Relaxed point defects in HoIr (Pm-3m)

Each is one defect in a periodic cell, named by the atoms that it adds and removes. Nearby atoms may have rearranged, and its site needn't be the most stable one. Unless it was free, the lattice is the bulk crystal's, which may come from another functional.

One Ho vacancy (Ho23Ir24), relaxed in r2SCAN:
47
Lattice="3.4032 6.8065 -6.7063 -3.4032 6.8065 6.7063 3.4032 0 13.4125" pbc="T T T"
Ho 3.4 6.806 -3.565
Ir 1.699 5.106 -1.686
Ir 1.699 8.507 -1.686
Ho 3.399 6.806 -0.052
Ho 0 3.246 0
Ho 0 6.806 0
Ho 0 10.367 0
Ir 1.695 5.099 1.654
Ir 1.695 8.514 1.654
Ho 0.007 3.398 3.347
Ho 0.002 6.806 3.35
Ho 3.395 6.806 3.344
Ho 0.007 10.215 3.347
Ho 3.403 3.403 3.353
Ir 1.696 1.677 5.014
Ir -1.641 5.054 4.997
Ir 1.702 5.125 5.049
Ir 5.045 5.064 5.006
Ir 1.702 8.488 5.049
Ir 5.045 8.549 5.006
Ir -1.641 8.559 4.997
Ir 1.696 11.935 5.014
Ho 0.009 3.394 6.701
Ho 3.394 3.394 6.711
Ho -0.115 6.806 6.705
Ho 3.518 6.806 6.707
Ho 0.009 10.219 6.701
Ho 3.394 10.219 6.711
Ir 1.706 1.677 8.399
Ir -1.643 5.064 8.406
Ir 1.701 5.125 8.364
Ir 5.044 5.054 8.416
Ir -1.643 8.549 8.406
Ir 1.701 8.488 8.364
Ir 5.044 8.559 8.416
Ir 1.706 11.935 8.399
Ho 0 3.403 10.059
Ho 3.396 3.398 10.066
Ho 0.008 6.806 10.068
Ho 3.401 6.806 10.063
Ho 3.396 10.215 10.066
Ir 1.708 5.099 11.758
Ir 1.708 8.514 11.758
Ho 0.004 6.806 13.464
Ir 1.704 5.106 15.098
Ir 1.704 8.507 15.098
Ho 0.003 6.806 16.977
